Relaxed structures: amorphous Sn80Zr14Zn6 oxide

A learned potential made each cell by melting and quenching, and DFT then relaxed it at 0 K.

A cell of the glass, with its volume free (O66Sn27Zn2Zr5), relaxed in r2SCAN+rVV10:
100
Lattice="10.8492 0 0 0 10.8492 0 0 0 10.8492" pbc="T T T"
O 0.406 10.409 0.002
Sn 0.184 1.679 0.135
O 10.721 7.464 0.148
O 4.353 1.612 0.481
O 8.965 4.559 0.554
O 6.312 4.76 0.977
O 3.402 4.254 1.061
Sn 4.403 8.813 1.095
O 9.211 1.439 1.169
O 0.991 5.16 1.243
Sn 2.663 6.23 1.252
O 4.556 6.804 1.386
O 2.344 8.244 1.368
O 6.73 0.119 1.463
O 8.153 7.061 1.501
Sn 0.421 9.045 1.518
Sn 7.614 9.072 1.483
Sn 9.989 5.975 1.551
Sn 7.881 3.395 1.811
O 0.776 2.198 1.985
Sn 5.001 1.05 2.324
O 9.38 9.602 2.308
Sn 6.359 6.317 2.354
Sn 2.008 3.674 2.462
O 4.002 10.161 2.45
O 6.11 8.379 2.602
O 6.331 2.534 2.74
O 0.013 7.397 2.714
O 0.817 10.547 2.834
O 3.28 2.009 2.926
Sn 9.763 0.591 3.11
O 7.767 4.946 3.18
O 2.536 5.582 3.301
O 8.891 2.509 3.391
O 10.564 4.868 3.415
Sn 1.925 0.978 4.025
O 5.471 0.621 4.238
O 5.856 6.108 4.331
Sn 0.875 6.398 4.25
O 8.29 0.034 4.429
Zn 4.719 9.698 4.417
O 1.732 3.118 4.493
O 0.013 1.35 4.643
Sn 7.107 1.705 4.584
Zr 10.412 3.461 4.996
O 2.871 10.521 5.095
Sn 7.251 4.779 5.167
O 0.878 8.081 5.191
O 3.806 8.08 5.231
O 6.022 3.235 5.451
O 6.269 8.98 5.534
O 8.52 2.851 5.728
O 9.212 5.236 5.704
O 1.006 5.082 5.783
Sn 5.429 7.225 6.032
O 9.062 8.149 6.03
Sn 2.764 4.122 6.101
Sn 2.292 8.924 6.229
Sn 7.977 9.813 6.239
O 3.647 2.426 6.371
O 4.172 5.54 6.535
O 6.997 0.895 6.585
O 6.958 6.025 6.755
O 10.782 2.802 7.012
O 9.419 0.146 7.183
Sn 8.958 6.582 7.172
Zr 5.342 1.973 7.331
Zr 8.654 2.111 7.604
O 1.596 10.165 7.57
O 2.272 7.499 7.761
O 4.396 0.056 7.871
O 4.932 7.71 8.031
O 7.349 9.054 8.04
O 2.321 4.496 8.091
O 6.867 3.127 8.168
O 10.706 6.003 8.206
Sn 0.358 4.06 8.495
Sn 3.734 6.076 8.465
O 9.106 3.949 8.596
O 10.349 8.67 8.625
Zr 0.027 10.611 8.58
Sn 5.596 9.493 8.907
O 4.267 2.59 9.049
O 8.194 6.479 9.099
Sn 0.889 7.376 9.219
O 6.409 0.53 9.256
O 1.531 1.231 9.404
O 9.529 1.334 9.454
O 5.254 5.073 9.452
Zn 8.518 8.337 9.455
Sn 3.445 0.801 9.561
Zr 7.495 4.636 9.581
O 2.551 6.501 10.074
O 3.832 9.77 10.188
O 0.523 3.493 10.319
Sn 7.78 0.79 10.638
O 8.531 9.757 10.668
O 7.079 2.744 10.796
Sn 4.896 3.525 10.781
O 6.078 8.643 10.756

A cell of the glass, with its volume free (O66Sn27Zn2Zr5), relaxed in r2SCAN+rVV10:
100
Lattice="10.7611 0 0 0 10.7611 0 0 0 10.7611" pbc="T T T"
O 1.593 6.803 0.04
O 9.711 9.583 0.3
Sn 7.393 2.311 0.384
O 4.32 8.561 0.437
O 6.437 0.338 0.614
O 3.569 3.092 0.678
O 3.313 0.443 0.823
Zn 2.084 5.111 0.935
Sn 10.214 0.738 1.157
Sn 5.081 4.366 1.172
Sn 2.352 8.228 1.214
O 5.802 6.249 1.291
O 8.344 5.875 1.551
Sn 4.939 10.15 1.68
O 9.092 2.563 1.81
Zn 9.886 4.535 1.842
O 6.62 3.238 2.022
Sn 2.811 2.017 2.195
O 1.533 3.697 2.157
O 1.144 0.837 2.333
O 2.748 6.539 2.437
O 0.843 8.588 2.626
O 6.549 9.142 2.608
Sn 7.019 7.062 2.678
O 3.386 9.231 2.767
O 9.636 0.007 2.932
O 4.491 0.949 3.029
O 4.201 4.286 2.968
O 8.798 7.935 3.11
O 0.099 5.449 3.18
Sn 7.843 2.793 3.593
O 7.145 0.882 3.791
O 5.179 6.95 3.822
Zr 1.998 4.763 3.88
Zr 0.837 10.262 3.894
O 7.323 5.482 4.042
Sn 10.54 7.25 3.97
Zr 8.222 9.774 3.968
Sn 3.33 7.721 4.14
O 2.613 2.524 4.177
Sn 5.357 4.973 4.481
O 9.375 3.038 4.716
Sn 5.368 1.235 4.8
O 6.168 3.099 4.799
O 1.612 6.806 4.786
O 10.223 9.11 4.878
O 7.343 8.335 5.24
O 2.33 9.604 5.152
O 3.553 5.04 5.381
O 0.634 0.902 5.562
O 1.045 4.005 5.641
O 9.675 6.184 5.57
O 8.456 10.716 5.967
Zr 2.039 2.295 6.108
Sn 7.749 6.476 6.067
Sn 9.897 4.204 6.242
O 5.884 5.852 6.241
O 3.758 7.779 6.15
O 5.717 10.472 6.157
O 4.032 1.635 6.269
O 8.022 4.579 6.915
Sn 10.036 0.48 7.026
Sn 7.306 9.372 7.026
Sn 2.48 9.036 7.053
Sn 4.136 6.034 7.164
O 10.075 2.382 7.56
O 7.794 7.601 7.71
O 6.69 1.98 7.762
Sn 5.134 0.761 7.875
O 4.858 4.221 7.964
O 2.555 5.257 8.042
O 0.881 10.41 8.01
O 10.486 4.83 8.077
O 1.236 7.862 8.068
O 2.087 2.254 8.193
O 3.499 10.235 8.241
Sn 6.818 3.865 8.391
O 9.093 9.94 8.426
O 4.573 7.455 8.5
O 6.418 10.084 8.712
Sn 1.002 6.042 9.034
Zr 3.449 3.605 9.318
O 4.182 1.625 9.383
Sn 10.471 3.255 9.431
O 6.88 5.692 9.432
O 10.007 7.203 9.448
Sn 10.754 9.044 9.354
Sn 2.424 0.565 9.681
O 8.4 3.354 9.65
O 1.524 4.152 9.968
Sn 5.366 7.059 10.216
Sn 7.776 9.946 10.247
O 5.906 3.355 10.296
O 0.578 1.543 10.379
Sn 8.539 6.248 10.389
O 8.714 0.988 10.494
O 4.03 5.393 10.486
O 1.604 9.568 10.485
O 7.264 8.029 10.615
O 10.094 4.892 10.697

A cell of the glass, with its volume free (O66Sn28Zn2Zr4), relaxed in r2SCAN+rVV10:
100
Lattice="10.7833 0 0 0 10.7833 0 0 0 10.7833" pbc="T T T"
O 6.356 10.393 0.188
O 7.926 2.492 0.42
O 3.954 8.751 0.4
O 5.133 2.064 0.465
O 2.74 3.417 0.667
O 1.288 8.18 0.793
O 0.22 2.479 0.868
O 2.6 0.56 0.984
O 10.741 10.443 0.983
O 6.871 5.507 1.065
O 9.55 4.753 1.347
O 3.97 6.095 1.334
Sn 6.487 3.518 1.439
O 8.449 0.032 1.56
Zr 3.531 2.037 1.827
O 1.41 5.442 1.774
Sn 8.304 6.631 1.809
O 9.972 7.751 1.919
O 6.704 8.226 1.93
Sn 4.658 7.815 2.159
Sn 6.657 10.267 2.201
Sn 0.349 3.898 2.405
Sn 1.122 7.22 2.505
Sn 10.126 0.464 2.733
O 6.257 1.411 2.665
O 4.794 3.607 2.668
Zn 3.701 5.162 3.146
O 4.942 9.716 3.1
O 1.93 2.906 3.208
O 2.828 8.104 3.231
O 9.896 2.379 3.307
O 7.253 3.977 3.399
O 5.115 6.558 3.704
O 8.223 6.799 3.798
O 3.82 1.372 3.94
O 0.947 0.27 4.149
O 10.43 4.847 4.116
O 9.268 10.084 4.06
Zr 5.787 2.529 4.31
O 2.267 5.756 4.342
O 0.456 7.738 4.366
Sn 6.666 5.9 4.789
Sn 2.027 1.861 4.949
Sn 4.339 10.396 4.909
Zr 9.151 3.342 5.048
O 7.603 2.13 5.089
Sn 9.758 6.539 5.132
O 5.451 4.378 5.307
Sn 2.574 7.504 5.267
O 5.848 0.642 5.513
Sn 10.616 9.765 5.507
Zn 1.414 4.64 5.7
O 4.189 8.633 5.735
O 8.355 5.126 5.769
O 0.386 2.804 5.877
O 2.924 3.417 5.96
O 6.649 7.502 6.098
O 2.996 0.503 6.191
O 9.531 8.21 6.269
O 1.557 8.901 6.376
O 0.142 5.788 6.658
O 3.564 6.291 6.663
O 8.428 10.522 6.755
Sn 7.228 1.302 6.921
O 0.338 0.256 7.001
Sn 4.389 4.332 7.042
O 8.908 2.567 7.082
O 5.604 2.625 7.327
Sn 5.061 7.497 7.399
Sn 7.989 8.747 7.495
Sn 10.708 2.106 7.806
Sn 2.223 10.398 7.816
O 5.773 5.575 7.877
O 6.078 9.361 7.877
O 8.281 6.893 8.203
Sn 9.999 5.794 8.429
O 3.499 8.716 8.419
O 1.631 1.511 8.78
O 3.608 3.608 8.791
O 6.874 1.191 8.921
O 0.058 3.938 8.926
O 4.066 0.377 9.008
Sn 5.018 2.172 9.245
O 8.482 4.695 9.367
O 2.784 6.153 9.387
O 0.203 7.235 9.381
O 5.634 7.491 9.516
O 8.811 9.618 9.454
O 1.29 9.732 9.512
O 9.818 1.479 9.622
Sn 6.92 5.952 9.667
Sn 5.107 9.526 9.693
Sn 2.38 7.949 9.991
O 5.651 4.279 10.236
Sn 8.111 0.534 10.346
Sn 9.574 3.461 10.548
Sn 3.659 4.855 10.522
Sn 1.071 0.843 10.602
O 8.464 7.23 10.696
Zr 10.095 8.511 10.708

A cell of the glass, with its volume free (O66Sn27Zn2Zr5), relaxed in r2SCAN+rVV10:
100
Lattice="10.8219 0 0 0 10.8219 0 0 0 10.8219" pbc="T T T"
O 3.617 3.139 0.102
O 9.538 4.436 0.286
O 6.691 3.564 0.531
O 4.028 6.031 0.636
O 9.266 7.089 0.627
O 5.323 1.261 0.665
O 5.224 8.262 0.747
O 1.183 6.144 0.82
O 10.073 9.864 0.766
O 2.682 0.9 0.919
Zr 1.282 10.29 0.856
O 6.855 6.004 0.981
O 8.592 1.762 1.057
Sn 10.428 2.846 1.17
Zr 5.777 10.157 1.166
O 2.077 8.435 1.473
O 7.734 8.962 1.496
O 1.576 3.729 1.602
Sn 3.784 7.548 1.98
O 10.805 1.044 2.096
Sn 3.244 2.438 2.091
Sn 8.845 10.815 2.087
Sn 6.188 4.388 2.345
Sn 8.105 7.067 2.322
Zn 0.735 7.217 2.39
O 4.332 3.978 2.741
O 4.501 9.332 2.728
O 6.95 0.187 2.835
O 10.149 3.694 2.954
O 1.661 10.262 3.14
O 4.308 1.149 3.339
O 7.77 5.242 3.271
O 5.005 6.664 3.298
O 9.872 7.447 3.29
O 6.947 2.859 3.648
O 1.86 2.386 3.658
O 9.713 10.259 3.851
Zr 1.077 4.298 4.025
O 1.607 6.297 3.999
O 7.401 8.043 3.999
Sn 0.533 0.836 4.055
Sn 3.384 10.31 4.138
Sn 8.693 3.618 4.42
Sn 6.09 1.116 4.45
Sn 5.476 8.093 4.645
O 3.326 8.403 4.886
Sn 9.28 8.492 4.921
O 9.93 1.942 4.968
O 10.214 4.866 5.059
O 5.276 10.114 5.059
O 2.1 0.452 5.485
O 2.07 3.628 5.843
O 4.917 1.893 5.945
Sn 1.82 7.451 5.85
O 7.391 1.52 6.025
O 0.23 8.768 5.964
O 8.231 9.757 6.062
Zn 9.103 0.649 6.254
O 7.993 4.121 6.308
O 8.717 7.168 6.419
O 5.891 7.284 6.442
Sn 3.039 1.902 6.493
O 3.101 6.046 6.456
O 5.181 4.189 6.795
Sn 9.514 5.39 6.906
O 0.599 6.232 7.084
Sn 6.491 2.823 7.265
O 10.723 0.545 7.426
O 10.647 3.696 7.444
Sn 4.773 5.92 7.543
Zr 7.381 8.612 7.518
O 2.244 8.697 7.546
Sn 1.831 4.693 7.601
O 5.823 9.715 7.739
O 3.445 0.505 7.954
Sn 0.363 9.405 8.149
O 2.223 2.597 8.278
Sn 3.977 9.421 8.364
Sn 0.222 2.149 8.545
O 9.086 9.563 8.529
O 4.465 7.494 8.834
O 5.6 1.952 8.93
O 3.368 5.069 8.868
O 9.06 5.704 8.867
O 7.982 2.884 8.964
O 6.191 5.367 9.108
O 0.966 4.643 9.529
O 7.259 7.874 9.503
O 10.738 7.939 9.502
O 1.405 10.26 9.682
Zr 3.795 1.358 9.863
Sn 7.823 4.649 10.07
O 4.278 10.194 10.2
Sn 10.574 6.103 10.255
Sn 5.658 6.861 10.333
O 0.24 1.807 10.42
Sn 8.801 8.84 10.41
Sn 7.037 1.742 10.46
O 7.35 10.585 10.581
Sn 2.556 4.816 10.815

A cell of the glass, with its volume free (O66Sn27Zn2Zr5), relaxed in r2SCAN+rVV10:
100
Lattice="10.8399 0 0 0 10.8399 0 0 0 10.8399" pbc="T T T"
O 5.303 2.336 0.419
O 3.506 4.867 0.409
Sn 0.121 2.735 0.611
Sn 8.312 0.396 0.695
O 3.642 0.337 0.844
O 1.281 9.309 0.915
O 8.823 9.35 0.881
O 10.09 7.27 0.966
O 1.054 1.007 1.104
Sn 5.249 4.224 1.084
O 9.857 4.504 1.064
Sn 3.336 6.81 1.302
O 7.294 3.911 1.484
Sn 0.464 5.802 1.6
O 3.701 8.774 1.702
O 6.543 10.788 1.668
O 9.172 1.842 1.811
O 1.265 3.822 1.959
Sn 5.085 1.278 2.095
O 5.098 5.955 2.159
Zr 2.075 10.348 2.328
O 7.474 7.364 2.552
Sn 9.303 8.171 2.616
O 4.254 3.281 2.7
O 2.04 6.371 2.72
Zn 6.528 9.18 2.72
Sn 8.255 3.027 3.233
O 10.129 6.331 3.325
O 0.127 9.04 3.251
O 3.938 0.358 3.409
O 6.408 2.045 3.535
Sn 2.399 3.337 3.504
Sn 6.216 6.383 3.798
O 5.25 8.243 3.831
O 8.224 9.599 3.771
O 1.427 1.579 3.87
O 10.171 3.548 4.136
O 7.084 4.534 4.12
O 2.156 9.846 4.411
O 8.69 1.68 4.822
Sn 5.476 3.393 4.813
O 1.761 4.596 4.923
Sn 10.7 5.382 4.941
O 4.623 5.264 5.015
O 3.653 2.589 5.083
Sn 3.041 0.645 5.221
Sn 0.55 8.947 5.188
Sn 10.718 1.878 5.345
Sn 8.39 10.612 5.478
O 10.401 10.722 5.493
O 6.87 7.203 5.593
O 0.969 6.889 5.834
Sn 5.33 8.601 5.767
O 3.55 7.647 6.029
O 9.232 5.268 6.182
O 6.647 10.004 6.241
Sn 3.003 5.741 6.295
O 1.674 1.519 6.425
O 9.673 8.259 6.358
O 4.033 10.23 6.427
O 6.054 2.937 6.611
Sn 8.295 6.784 7.006
O 1.303 9.272 7.072
O 10.406 2.451 7.356
O 8.3 0.366 7.456
O 1.835 4.565 7.544
Sn 3.17 8.839 7.732
Sn 0.314 7.634 7.838
O 6.871 5.752 7.946
O 5.216 8.411 7.898
Sn 1.601 2.625 8.12
O 4.267 5.573 8.08
Sn 5.655 3.984 8.232
O 2.179 6.985 8.233
O 7.77 8.286 8.496
Zr 6.631 10.145 8.468
Sn 8.889 1.834 8.654
O 9.732 6.506 8.668
O 3.83 3.098 8.762
O 7.443 3.276 8.952
O 1.997 1.027 9.202
O 4.885 10.829 9.177
O 10.595 8.968 9.293
Zr 6.028 7.001 9.397
Sn 2.608 5.205 9.459
O 2.692 9.361 9.561
O 7.457 0.697 9.794
Zn 3.931 1.54 9.914
O 1.332 3.579 9.923
O 9.593 3.154 9.979
O 9.969 0.702 10.166
O 5.97 4.914 10.151
Sn 9.119 7.946 10.176
Zr 0.93 10.467 10.212
O 6.272 8.955 10.311
O 4.275 7.317 10.394
Zr 8.154 4.526 10.555
O 7.756 6.554 10.561
Sn 4.358 9.479 10.737
O 1.599 6.386 10.823

A cell of the glass, with its volume free (O66Sn27Zn2Zr5), relaxed in r2SCAN+rVV10:
100
Lattice="10.8582 0 0 0 10.8582 0 0 0 10.8582" pbc="T T T"
Zn 6.949 5.065 0.22
O 2.279 2.128 0.477
O 10.217 3.603 0.517
Sn 0.205 7.89 0.606
O 4.02 10.172 0.587
O 5.079 5.308 0.709
Sn 5.997 9.659 0.728
O 7.884 1.586 0.753
O 2.558 4.635 1.052
O 1.725 10.622 1.675
O 2.014 7.618 1.793
Sn 6.117 2.29 1.892
Sn 9.24 2.608 1.857
O 7.45 3.9 1.929
O 4.22 2.849 2.047
O 4.909 8.196 1.969
O 7.544 9.208 1.969
O 10.293 9.095 2.075
Sn 3.171 9.255 2.143
O 5.872 0.282 2.227
O 10.446 6.612 2.201
Sn 2.157 3.047 2.259
Sn 5.116 6.276 2.399
O 0.32 2.038 2.549
O 7.247 6.469 2.572
Sn 0.073 10.838 2.786
O 9.075 0.763 2.901
Zr 8.794 7.761 2.928
Sn 1.392 6.39 3.266
O 1.167 4.435 3.402
O 9.396 3.632 3.6
Sn 7.37 10.658 3.563
O 3.44 6.168 3.686
O 6.918 2.054 3.802
Zr 7.781 4.813 3.896
O 5.725 5.119 4
O 3.267 9.672 4.017
O 2.079 2.212 4.262
O 8.607 9.211 4.329
O 8.916 6.282 4.639
O 0.691 10.628 4.583
Sn 0.167 3.119 4.665
O 6.089 9.17 4.829
O 0.7 7.403 4.852
Sn 4.391 5.324 5.43
O 4.956 2.974 5.489
O 7.51 0.281 5.652
Sn 4.22 9.254 5.67
Sn 3.224 2.136 5.865
Sn 6.714 2.091 5.852
O 7.594 3.957 5.927
O 9.901 2.278 6.025
O 2.855 4.278 5.998
O 0.246 4.634 6.016
Sn 0.449 9.339 5.998
O 4.29 7.219 6.183
Sn 7.64 9.087 6.249
Sn 10.36 6.441 6.305
O 9.575 8.262 6.308
O 4.205 0.452 6.377
O 2.375 9.048 6.576
O 10.458 10.839 7.049
O 1.761 2.347 7.212
O 5.387 5.15 7.188
O 7.123 7.275 7.197
O 1.284 6.448 7.548
O 5.359 9.237 7.495
Sn 1.69 4.485 7.618
Sn 7.371 4.97 7.666
O 6.275 1.75 7.843
Sn 10.691 1.841 7.808
O 9.208 5.901 8.02
Sn 5.207 7.122 8.053
O 0.271 8.678 8.087
O 8.155 9.423 8.207
Sn 4.872 0.208 8.399
Sn 2.135 8.327 8.512
O 0.128 3.698 8.674
O 9.033 1.163 8.895
O 3.183 10.068 8.866
Sn 9.946 10.115 8.896
O 3.008 4.432 9.135
O 8.07 3.756 9.167
O 6.53 5.988 9.232
O 3.581 7.152 9.227
Zr 7.98 7.63 9.347
O 0.574 0.602 9.439
O 3.771 1.574 9.458
Sn 7.333 1.871 9.661
Sn 9.925 4.871 9.926
O 6.24 0.129 9.958
O 6.355 8.275 10.206
O 0.572 6.263 10.294
O 9.512 8.718 10.333
Zr 2.324 0.255 10.45
O 1.544 8.971 10.421
Zn 2.518 5.902 10.46
Zr 3.83 3.346 10.643
O 5.863 2.909 10.717
O 8.622 6.161 10.751
